Relaxed structures from a DFT study of these cases:
- an In vacancy near the interface of amorphous Al2O3 on amorphous In3GaZn2O8
- an In vacancy with added 3 H near the interface of amorphous Al2O3 on amorphous In3GaZn2O8

They can include metastable forms and reference structures, such as a clean host or a free molecule. Learned potentials proposed many of the starting structures, and made any amorphous part.

A periodic cell (Al52Ga10H3In29O158Zn20, charge +3, net moment 1 μB), relaxed in r2SCAN:
272
Lattice="11 0 0 0 11 0 0 0 26.1985" pbc="T T T"
O 7.517 9.49 0.248
O 0.309 10.079 0.22
In 8.25 3.537 0.368
In 2.545 3.796 0.627
O 5.549 7.162 0.627
Zn 6.898 0.246 0.815
Zn 3.565 0.389 0.773
O 9.204 5.204 1.032
Ga 5.722 5.278 1.051
In 3.48 7.492 1.115
In 9.382 9.144 1.05
O 5.96 3.232 1.163
O 1.326 7.756 1.182
O 3.841 5.254 1.433
In 0.067 6.074 1.396
Zn 0.047 2.523 1.601
O 9.187 2.28 1.717
O 3.255 9.718 1.742
O 3.274 2.098 1.923
Zn 1.322 9.727 1.956
O 1.026 4.061 2.295
O 5.813 0.18 2.449
O 9.415 7.546 2.407
O 0.854 0.861 2.52
O 8.812 10.575 2.537
Zn 8.426 5.795 2.702
In 5.301 2.192 2.805
O 6.496 5.65 2.794
O 3.94 7.321 3.199
Ga 10.303 0.195 3.398
Zn 4.063 5.239 3.417
Ga 2.294 1.612 3.463
Zn 8.843 2.82 3.506
O 0.193 9.523 3.627
In 4.261 9.539 3.563
O 0.537 6.594 3.658
O 7.141 2.066 3.951
O 9.406 4.578 4.045
Ga 10.161 7.817 4.105
In 7.24 10.772 4.094
O 6.125 9.006 4.215
O 3.483 0.433 4.287
O 4.662 3.589 4.253
In 0.61 4.524 4.337
Zn 2.289 7.202 4.285
In 6.338 6.963 4.522
O 10.049 1.569 4.561
O 2.614 5.367 4.85
O 1.736 2.643 4.905
O 8.486 7.192 5.001
O 2.875 8.82 5.229
Zn 1.108 9.603 5.362
In 6.294 2.981 5.63
O 8.763 10.234 5.57
O 6.793 5.093 5.814
O 6.279 0.565 5.928
O 10.781 8.2 5.927
Zn 4.263 0.565 6.025
In 3.155 3.91 6.131
In 8.917 5.107 6.053
O 5.094 7.096 6.231
In 9.186 1.099 6.387
O 0.057 4.918 6.369
Zn 1.141 1.678 6.54
O 4.517 2.408 6.643
O 8.102 2.998 6.765
In 8.787 8.472 6.778
O 1.156 10.747 6.886
Zn 0.342 6.666 7.053
In 3.791 8.36 7.104
Zn 5.798 5.73 7.354
O 10.552 2.06 7.564
O 9.249 6.531 7.676
O 4.315 10.391 7.689
O 2.124 2.911 7.758
O 1.732 7.844 7.916
In 6.441 10.864 7.879
O 4.197 4.763 8.032
O 7.136 8.897 7.992
Ga 0.922 9.552 8.229
O 8.406 0.508 8.341
In 4.063 2.65 8.68
In 8.042 2.572 8.816
O 10.19 9.282 8.889
O 6.039 1.792 8.964
In 0.398 3.193 9.04
O 6.456 5.957 9.244
O 4.276 8.039 9.249
Zn 8.536 5.708 9.263
O 9.359 3.98 9.663
In 6.481 8.077 9.771
Zn 2.251 7.622 9.882
O 1.862 9.786 9.85
In 3.991 10.186 9.87
O 3.318 1.225 10.047
In 4.508 5.484 9.996
In 9.369 0.047 10.135
O 10.824 1.507 10.37
O 1.838 3.844 10.427
Ga 10.15 8.132 10.388
O 8.507 7.289 10.475
Zn 1.467 0.582 10.58
O 0.499 6.962 10.627
O 5.995 10.026 10.594
O 4.636 3.491 10.706
O 8.025 1.64 10.863
Zn 6.031 1.93 10.947
O 3.099 6.388 11.17
Ga 3.04 2.766 11.463
O 9.979 9.604 11.577
In 1.324 5.386 11.841
In 9.318 2.886 11.856
O 6.183 7.185 11.887
Zn 8.2 6.362 12.181
O 3.616 10.146 12.192
H 3.23 0.063 12.315
O 2.114 1.353 12.291
O 10.862 4.014 12.451
O 8.011 4.536 12.494
O 5.329 1.374 12.62
H 3.511 6.999 12.596
Zn 5.655 10.424 12.585
O 5.824 8.088 12.794
O 2.955 3.97 13.005
O 10.059 1.376 13.324
O 8.662 7.76 13.415
Ga 9.991 9.077 13.352
Ga 0.877 1.288 13.645
O 3.524 7.162 13.583
In 2.534 9.12 13.637
H 2.415 3.526 13.702
O 0.627 8.242 13.712
Zn 4.119 5.217 14.02
O 0.966 5.588 14.046
Ga 5.811 2.259 14.128
O 5.713 4.114 14.116
Al 10.986 4.151 14.202
Al 7.584 4.283 14.201
O 7.658 2.473 14.376
O 6.275 10.247 14.471
O 1.448 10.774 14.48
O 1.065 2.82 14.67
In 7.118 8.334 14.662
O 9.419 4.505 14.932
O 9.483 9.964 14.88
Al 0.712 7.006 14.989
In 9.082 1.112 15.197
O 7.321 5.798 15.295
O 3.122 9.194 15.632
O 5.202 1.554 15.765
O 4.069 5.766 15.947
O 10.172 7.222 15.851
Al 8.991 5.906 15.981
O 5.598 7.642 15.991
Al 3.677 7.571 16.148
Al 6.063 10.995 16.096
O 1.951 6.852 16.194
Al 1.891 10.418 16.221
Al 9.781 8.95 16.345
O 2.983 3.479 16.354
Al 5.814 5.802 16.41
Al 1.28 2.608 16.513
O 10.399 2.049 16.601
O 8.076 8.487 16.63
O 7.71 0.389 16.668
Al 2.355 5.123 16.683
O 2.064 1.057 16.802
Al 4.529 2.821 16.903
O 0.599 4.309 16.891
O 0.353 9.632 16.898
O 5.787 4.112 17.147
O 5.471 9.831 17.316
Al 9.803 3.52 17.41
O 8.872 5.075 17.507
Al 6.549 8.273 17.517
O 8.063 2.798 17.825
O 6.63 6.383 17.957
O 3.867 7.735 17.962
Al 7.274 4.353 18.131
O 2.625 10.193 18.134
Al 7.874 1.131 18.291
O 4.239 1.952 18.388
O 2.506 5.29 18.438
Al 4.139 9.413 18.412
Al 0.851 9.585 18.65
Al 2.548 1.083 18.66
O 1.422 2.556 18.688
Al 2.692 6.923 19.019
Al 1.115 4.343 19.148
O 6.464 0.537 19.174
O 10.219 3.459 19.183
O 1.324 7.976 19.17
O 10.145 9.07 19.221
O 9.334 0.805 19.27
O 6.802 8.539 19.254
O 0.024 5.726 19.44
O 0.833 0.191 19.495
Al 10.886 1.799 19.489
Al 7.196 6.788 19.692
Al 5.072 1.52 19.946
O 7.496 4.715 19.863
Al 10.65 7.421 19.906
Al 9.419 5.021 19.975
O 8.91 6.796 20.014
O 4.529 9.356 20.172
Al 9.451 10.309 20.242
Al 6.371 9.981 20.342
O 3.352 0.858 20.352
O 3.421 6.756 20.593
O 5.883 2.834 20.94
O 1.838 4.282 20.898
O 5.916 6.383 20.867
O 7.966 10.209 21.094
O 0.446 1.887 21.215
Al 6.097 4.631 21.331
Al 0.949 0.176 21.433
O 5.549 0.37 21.401
Al 4.819 7.749 21.35
O 2.067 9.818 21.529
Al 3.778 10.486 21.498
O 9.81 4.63 21.65
O 0.133 7.421 21.618
Al 2.92 5.478 21.685
O 10.412 10.382 21.696
O 6.165 8.785 21.984
Al 1.341 3.069 22.091
O 4.343 4.561 22.223
Al 6.467 1.695 22.293
Al 1.678 8.152 22.399
Al 0.084 5.759 22.548
O 3.596 8.285 22.596
O 8.133 2.266 22.685
Al 7.547 9.57 22.691
O 7.155 4.841 22.824
O 1.86 6.298 22.822
O 2.736 2.389 22.996
Al 8.77 4.04 22.963
O 0.622 4.037 23.323
O 3.95 10.911 23.306
O 0.97 0.414 23.406
Al 10.448 10.018 23.416
Al 4.106 3.38 23.52
O 8.979 8.906 23.488
O 7.016 0.08 23.601
O 5.555 2.376 23.691
O 9.831 5.893 23.809
Al 2.602 0.839 23.878
O 0.725 8.809 23.865
O 4.987 6.456 24.049
Al 6.526 5.764 24.226
Al 4.106 7.911 24.226
Al 8.458 1.441 24.259
Al 9.231 7.382 24.436
Al 5.377 10.809 24.369
O 9.799 0.321 24.568
O 9.299 3.366 24.595
O 7.527 7.118 24.845
O 5.343 9.103 24.831
Al 0.023 3.878 24.948
O 3.974 3.4 25.301
Al 0.475 0.628 25.38
O 2.783 8.042 25.363
O 2.292 0.616 25.556
Al 5.654 2.604 25.601
O 6.553 4.606 25.569
Al 0.992 8.415 25.63
O 7.419 1.791 25.673
O 5.145 0.779 25.847
O 10.243 7.76 25.829
Al 6.514 8.211 25.826
O 0.421 2.36 25.855
O 0.975 4.975 25.964

A periodic cell (Al52Ga10H3In29O158Zn20, charge +3, net moment 1 μB), relaxed in r2SCAN:
272
Lattice="11 0 0 0 11 0 0 0 26.1985" pbc="T T T"
O 0.313 10.08 0.221
O 7.517 9.49 0.252
In 8.254 3.539 0.366
In 2.551 3.803 0.626
O 5.552 7.164 0.628
Zn 6.891 0.246 0.812
Zn 3.564 0.395 0.776
O 9.207 5.209 1.034
Ga 5.727 5.281 1.052
In 3.484 7.497 1.117
In 9.382 9.143 1.055
O 5.965 3.236 1.162
O 1.328 7.756 1.182
O 3.846 5.257 1.436
In 0.072 6.073 1.4
Zn 0.053 2.535 1.597
O 9.193 2.288 1.72
O 3.259 9.723 1.748
O 3.28 2.105 1.928
Zn 1.325 9.726 1.957
O 1.028 4.076 2.298
O 9.421 7.55 2.419
O 5.814 0.189 2.452
O 0.859 0.874 2.516
O 8.818 10.576 2.544
Zn 8.429 5.8 2.704
In 5.309 2.201 2.807
O 6.5 5.655 2.8
O 3.938 7.325 3.201
Ga 10.312 0.205 3.39
Zn 4.068 5.246 3.421
Ga 2.297 1.621 3.468
Zn 8.849 2.829 3.509
O 0.201 9.534 3.634
In 4.26 9.541 3.575
O 0.543 6.604 3.672
O 7.148 2.073 3.959
O 9.41 4.587 4.052
Ga 10.166 7.827 4.118
In 7.242 10.777 4.095
O 6.132 9.007 4.204
O 3.465 0.429 4.301
O 4.668 3.594 4.256
In 0.617 4.533 4.346
Zn 2.295 7.209 4.299
In 6.348 6.968 4.534
O 10.054 1.572 4.56
O 1.744 2.656 4.91
O 2.624 5.374 4.861
O 8.493 7.205 5.021
O 2.89 8.818 5.249
Zn 1.126 9.611 5.365
In 6.293 2.992 5.633
O 8.739 10.245 5.599
O 6.795 5.104 5.831
O 6.252 0.564 5.912
O 10.786 8.219 5.939
Zn 4.243 0.575 6.041
In 8.92 5.122 6.059
In 3.161 3.931 6.156
O 5.119 7.118 6.252
In 9.195 1.115 6.388
O 0.06 4.929 6.376
Zn 1.159 1.686 6.543
O 4.52 2.421 6.656
O 8.102 3.003 6.771
In 8.791 8.485 6.807
O 1.194 10.757 6.889
Zn 0.343 6.679 7.061
In 3.805 8.361 7.134
Zn 5.802 5.745 7.381
O 10.569 2.054 7.564
O 9.264 6.544 7.689
O 4.327 10.389 7.714
O 2.129 2.925 7.768
In 6.453 10.858 7.849
O 1.746 7.855 7.924
O 4.207 4.779 8.07
O 7.166 8.914 8.073
Ga 0.94 9.569 8.233
O 8.405 0.529 8.338
In 4.064 2.659 8.697
In 8.021 2.582 8.824
O 10.197 9.3 8.873
O 6.033 1.77 8.977
In 0.393 3.2 9.041
Zn 8.53 5.713 9.262
O 6.478 5.979 9.251
O 4.305 8.043 9.295
O 9.353 3.981 9.663
Zn 2.22 7.627 9.887
In 6.506 8.066 9.857
O 1.866 9.785 9.864
In 4.012 10.177 9.904
In 9.37 0.06 10.122
O 3.328 1.213 10.051
In 4.525 5.504 10.058
O 10.829 1.512 10.376
O 1.824 3.835 10.441
Ga 10.142 8.152 10.371
O 8.51 7.289 10.499
Zn 1.48 0.597 10.579
O 0.449 6.946 10.601
O 4.631 3.483 10.71
O 5.996 9.962 10.727
O 8.019 1.643 10.869
Zn 6.029 1.958 10.962
O 3.022 6.407 11.164
Ga 3.04 2.788 11.48
O 9.976 9.621 11.562
In 1.295 5.392 11.834
In 9.328 2.865 11.867
O 5.475 6.099 12.129
Zn 8.326 6.334 12.187
O 6.167 7.236 12.172
O 3.626 10.189 12.209
H 3.242 0.11 12.32
O 2.126 1.373 12.301
O 10.855 4.012 12.466
O 8.036 4.535 12.515
O 5.338 1.414 12.646
H 3.446 7.077 12.618
Zn 5.656 10.483 12.618
O 3.001 4.023 13.002
O 10.074 1.361 13.319
Ga 9.991 9.119 13.342
O 8.655 7.795 13.382
O 3.525 7.296 13.586
In 2.513 9.18 13.641
Ga 0.888 1.317 13.651
H 2.497 3.596 13.73
O 0.613 8.269 13.703
Zn 4.251 5.311 13.894
O 0.95 5.61 14.03
Ga 5.838 2.267 14.162
O 5.759 4.103 14.21
Al 10.994 4.163 14.216
Al 7.617 4.274 14.222
O 7.694 2.457 14.372
O 6.254 10.161 14.449
O 1.431 10.801 14.499
In 7.101 8.252 14.626
O 1.068 2.836 14.685
O 9.483 9.975 14.879
O 9.428 4.504 14.96
Al 0.715 7.028 14.976
In 9.107 1.106 15.204
O 7.342 5.823 15.286
O 3.109 9.209 15.643
O 5.216 1.518 15.771
O 10.175 7.23 15.843
O 4.065 5.76 15.886
O 5.589 7.627 15.95
Al 9.001 5.917 16.003
Al 3.665 7.568 16.105
Al 6.072 10.953 16.081
O 1.949 6.85 16.182
Al 1.883 10.421 16.235
Al 9.77 8.954 16.337
O 2.988 3.466 16.362
Al 5.8 5.774 16.385
Al 1.287 2.608 16.527
O 10.407 2.042 16.61
O 8.065 8.467 16.599
O 7.713 0.366 16.654
Al 2.377 5.12 16.656
O 2.069 1.056 16.813
Al 4.53 2.799 16.901
O 0.602 4.308 16.9
O 0.342 9.635 16.902
O 5.779 4.099 17.149
O 5.474 9.806 17.302
Al 9.801 3.516 17.406
O 8.866 5.071 17.517
Al 6.545 8.253 17.501
O 8.058 2.787 17.806
O 6.615 6.377 17.935
O 3.87 7.724 17.931
Al 7.267 4.339 18.127
O 2.622 10.187 18.142
Al 7.87 1.118 18.278
O 4.238 1.939 18.391
O 2.516 5.288 18.416
Al 4.136 9.399 18.395
Al 2.546 1.077 18.668
O 1.42 2.554 18.687
Al 0.848 9.58 18.652
Al 2.696 6.92 18.999
Al 1.121 4.345 19.125
O 6.462 0.526 19.164
O 10.208 3.453 19.179
O 1.324 7.967 19.16
O 6.804 8.529 19.238
O 10.144 9.065 19.224
O 9.33 0.8 19.262
O 0.025 5.72 19.434
O 0.829 0.189 19.495
Al 10.881 1.797 19.487
Al 7.192 6.777 19.679
Al 5.072 1.51 19.947
O 7.489 4.708 19.855
Al 10.65 7.413 19.9
Al 9.419 5.014 19.965
O 8.907 6.787 19.998
O 4.529 9.349 20.158
Al 9.451 10.308 20.241
Al 6.371 9.97 20.33
O 3.347 0.854 20.359
O 3.421 6.755 20.577
O 5.883 2.825 20.939
O 1.842 4.28 20.884
O 5.914 6.377 20.858
O 7.964 10.203 21.087
O 0.444 1.886 21.213
Al 6.095 4.625 21.326
Al 4.817 7.744 21.339
Al 0.949 0.175 21.432
O 5.549 0.36 21.395
O 2.063 9.812 21.525
Al 3.777 10.475 21.495
O 9.804 4.632 21.645
O 0.128 7.419 21.612
Al 2.92 5.477 21.67
O 10.409 10.385 21.696
O 6.165 8.778 21.974
Al 1.344 3.071 22.081
O 4.343 4.561 22.216
Al 6.466 1.685 22.293
Al 1.675 8.149 22.393
Al 0.082 5.758 22.541
O 3.599 8.283 22.588
O 8.133 2.263 22.682
Al 7.544 9.567 22.684
O 7.153 4.839 22.82
O 1.861 6.297 22.809
O 2.735 2.391 22.994
Al 8.766 4.035 22.956
O 0.623 4.038 23.314
O 3.949 10.909 23.303
O 0.973 0.411 23.405
Al 10.448 10.018 23.416
Al 4.106 3.381 23.517
O 8.976 8.907 23.486
O 7.012 0.079 23.595
O 5.555 2.374 23.688
O 9.838 5.894 23.811
Al 2.603 0.841 23.876
O 0.723 8.805 23.863
O 4.987 6.455 24.05
Al 6.527 5.764 24.223
Al 4.107 7.911 24.22
Al 8.463 1.444 24.258
Al 9.233 7.383 24.435
Al 5.375 10.809 24.367
O 9.801 0.321 24.568
O 9.3 3.366 24.589
O 7.528 7.118 24.842
O 5.345 9.102 24.827
Al 0.025 3.882 24.941
O 3.978 3.403 25.299
Al 0.477 0.63 25.38
O 2.785 8.045 25.362
O 2.294 0.622 25.555
Al 5.657 2.607 25.598
O 6.558 4.607 25.567
Al 0.992 8.416 25.629
O 7.421 1.793 25.671
O 5.146 0.78 25.847
O 10.242 7.764 25.831
Al 6.516 8.212 25.823
O 0.419 2.363 25.851
O 0.977 4.975 25.962

A periodic cell (Al52Ga10H3In29O158Zn20, charge +2), relaxed in r2SCAN:
272
Lattice="11 0 0 0 11 0 0 0 26.1985" pbc="T T T"
O 7.511 9.465 0.242
O 0.338 10.136 0.199
In 8.297 3.515 0.298
In 2.53 3.794 0.594
O 5.576 7.123 0.618
Zn 6.873 0.21 0.842
Zn 3.54 0.418 0.771
O 9.234 5.198 1
Ga 5.723 5.236 1.051
In 3.502 7.492 1.103
In 9.385 9.185 1.068
O 5.944 3.2 1.162
O 1.351 7.794 1.184
O 3.84 5.243 1.426
In 0.082 6.107 1.395
Zn 0.035 2.55 1.56
O 9.174 2.292 1.714
O 3.262 9.744 1.736
O 3.268 2.112 1.929
Zn 1.325 9.768 1.942
O 1.024 4.067 2.287
O 9.399 7.554 2.399
O 5.806 0.172 2.478
O 0.845 0.891 2.527
O 8.791 10.603 2.539
Zn 8.427 5.786 2.66
In 5.288 2.191 2.824
O 6.501 5.634 2.792
O 3.953 7.332 3.183
Ga 10.288 0.223 3.4
Zn 4.056 5.239 3.406
Ga 2.29 1.633 3.473
Zn 8.817 2.829 3.499
O 0.536 6.61 3.634
O 0.177 9.544 3.6
In 4.262 9.566 3.563
O 7.123 2.061 3.976
O 9.393 4.589 4.027
Ga 10.15 7.826 4.09
In 7.227 10.786 4.143
O 3.515 0.48 4.301
O 4.662 3.601 4.265
In 0.601 4.533 4.315
Zn 2.292 7.219 4.26
O 6.112 9.017 4.254
In 6.33 6.96 4.519
O 10.029 1.593 4.566
O 2.609 5.384 4.835
O 1.734 2.664 4.914
O 8.475 7.202 4.992
O 2.864 8.84 5.203
Zn 1.098 9.623 5.336
O 8.785 10.25 5.555
In 6.293 2.99 5.66
O 6.788 5.107 5.829
O 10.777 8.216 5.896
O 6.3 0.588 6.016
In 8.916 5.114 6.041
Zn 4.286 0.595 6.059
In 3.142 3.943 6.134
O 5.04 7.06 6.202
O 0.062 4.938 6.333
In 9.187 1.109 6.404
Zn 1.133 1.725 6.561
O 4.506 2.461 6.676
O 8.119 3.022 6.763
In 8.783 8.481 6.76
O 1.123 10.784 6.85
Zn 0.34 6.685 7.028
In 3.78 8.351 7.091
Zn 5.785 5.748 7.371
O 10.545 2.096 7.585
O 9.289 6.545 7.649
O 4.286 10.371 7.67
O 2.117 2.973 7.774
O 1.722 7.878 7.883
O 7.117 8.869 7.942
In 6.428 10.863 7.998
O 4.191 4.855 8.146
Ga 0.921 9.589 8.198
O 8.415 0.516 8.356
In 4.07 2.765 8.72
In 8.069 2.595 8.819
O 10.212 9.302 8.891
O 6.051 1.895 8.965
In 0.402 3.225 9.077
O 6.538 5.984 9.213
Zn 8.591 5.734 9.251
O 4.216 7.98 9.283
O 9.38 4.002 9.671
In 6.563 8.117 9.79
O 1.859 9.833 9.818
In 3.966 10.225 9.84
Zn 2.294 7.677 9.865
O 3.331 1.292 10.038
In 9.403 0.067 10.149
In 4.661 5.582 10.117
O 6.016 10.159 10.305
O 10.854 1.526 10.364
O 1.851 3.948 10.445
O 8.606 7.302 10.447
Ga 10.224 8.153 10.395
Zn 1.497 0.625 10.588
O 0.618 7.008 10.63
O 4.645 3.561 10.768
O 8.038 1.64 10.854
Zn 6.022 1.891 10.933
O 3.174 6.428 11.395
Ga 3.033 2.841 11.487
O 10.009 9.611 11.585
O 6.147 7.229 11.723
In 9.248 2.911 11.903
In 1.276 5.411 11.905
Zn 8.043 6.432 12.138
O 3.607 10.145 12.137
H 3.517 6.854 12.235
H 3.252 0.065 12.291
O 2.126 1.407 12.293
O 10.846 3.985 12.441
O 7.97 4.575 12.487
O 5.367 1.297 12.598
Zn 5.654 10.335 12.586
O 5.878 8.3 12.711
O 2.929 4.019 13.032
O 10.051 1.395 13.32
O 8.682 7.71 13.439
Ga 9.988 9.041 13.358
Ga 0.872 1.298 13.636
In 2.581 9.09 13.639
H 2.414 3.563 13.739
O 0.637 8.232 13.711
Zn 4.142 5.289 14.009
O 0.905 5.578 14.044
O 3.503 7.2 13.952
Ga 5.804 2.22 14.105
O 5.678 4.077 14.085
Al 10.946 4.129 14.194
Al 7.542 4.281 14.189
O 7.654 2.464 14.332
O 1.44 10.77 14.439
O 6.287 10.271 14.496
In 7.027 8.305 14.561
O 1.037 2.822 14.688
O 9.395 4.488 14.931
O 9.498 9.972 14.863
Al 0.717 7 14.999
In 9.069 1.099 15.188
O 7.286 5.747 15.306
O 3.086 9.223 15.667
O 5.205 1.547 15.761
O 10.166 7.205 15.849
Al 3.65 7.51 15.909
O 4.065 5.68 15.996
Al 8.963 5.903 15.966
O 5.594 7.604 15.965
Al 6.069 10.986 16.104
O 1.919 6.793 16.226
Al 1.839 10.404 16.189
Al 9.747 8.931 16.311
O 2.953 3.429 16.375
Al 5.789 5.779 16.435
Al 1.254 2.584 16.528
O 10.374 2.037 16.608
O 8.05 8.46 16.576
O 7.715 0.386 16.679
Al 2.385 5.095 16.698
O 2.018 1.024 16.806
Al 4.519 2.8 16.899
O 0.316 9.618 16.897
O 0.588 4.271 16.982
O 5.78 4.078 17.175
O 5.473 9.82 17.309
Al 9.793 3.51 17.43
O 8.866 5.066 17.501
Al 6.531 8.256 17.473
O 8.06 2.788 17.841
O 3.858 7.702 17.87
O 6.631 6.355 17.961
Al 7.274 4.345 18.131
O 2.599 10.177 18.166
Al 7.874 1.121 18.297
Al 4.108 9.362 18.341
O 4.218 1.904 18.372
O 2.512 5.254 18.451
Al 0.838 9.557 18.642
Al 2.528 1.042 18.655
O 1.404 2.511 18.71
Al 2.7 6.914 18.945
Al 1.095 4.32 19.106
O 6.463 0.523 19.18
O 10.195 3.438 19.218
O 1.313 7.943 19.156
O 6.811 8.526 19.22
O 10.14 9.043 19.242
O 9.321 0.791 19.291
O 0.801 0.157 19.519
Al 10.875 1.779 19.506
O 0.011 5.695 19.48
Al 7.198 6.789 19.673
Al 5.047 1.483 19.921
O 7.496 4.681 19.874
Al 10.652 7.397 19.912
Al 9.409 5.002 20.015
O 8.902 6.776 20.034
O 4.526 9.334 20.133
Al 6.368 9.954 20.311
Al 9.455 10.291 20.251
O 3.337 0.833 20.36
O 3.428 6.748 20.534
O 5.917 6.366 20.843
O 5.859 2.809 20.912
O 1.842 4.253 20.869
O 7.961 10.175 21.091
O 0.433 1.868 21.236
Al 6.085 4.617 21.294
Al 4.808 7.735 21.29
Al 0.941 0.156 21.432
O 5.534 0.333 21.402
O 2.058 9.796 21.542
Al 3.771 10.447 21.488
Al 2.929 5.459 21.614
O 0.132 7.403 21.627
O 9.755 4.644 21.722
O 10.403 10.369 21.716
O 6.163 8.742 21.952
Al 1.365 3.052 22.074
Al 6.404 1.683 22.25
O 4.346 4.546 22.189
Al 1.687 8.13 22.391
Al 0.133 5.744 22.553
O 3.619 8.266 22.572
O 8.098 2.138 22.68
Al 7.554 9.489 22.667
O 7.136 4.769 22.803
O 1.911 6.292 22.776
Al 8.692 3.863 22.9
O 2.761 2.364 22.966
O 0.68 4.043 23.297
O 3.937 10.874 23.319
O 0.968 0.402 23.428
Al 10.464 9.99 23.429
Al 4.108 3.377 23.504
O 8.995 8.858 23.482
O 7.01 10.972 23.634
O 5.55 2.348 23.677
Al 2.606 0.84 23.876
O 0.743 8.789 23.868
O 10.119 5.938 23.986
O 5.009 6.406 24.059
Al 8.325 1.218 24.232
Al 6.548 5.71 24.217
Al 4.116 7.857 24.2
Al 5.355 10.743 24.383
O 9.266 3.49 24.547
Al 9.297 7.367 24.473
O 9.778 0.286 24.562
O 7.575 7.058 24.825
O 5.356 9.038 24.819
Al 10.961 4.09 24.889
O 3.983 3.394 25.284
Al 0.453 0.712 25.351
O 2.804 8.037 25.352
O 2.279 0.738 25.563
Al 5.653 2.584 25.6
O 6.559 4.558 25.564
Al 1.012 8.444 25.638
O 7.415 1.753 25.66
O 5.141 0.744 25.843
O 0.345 2.46 25.805
Al 6.543 8.158 25.806
O 10.249 7.827 25.878
O 1.021 5.041 25.969
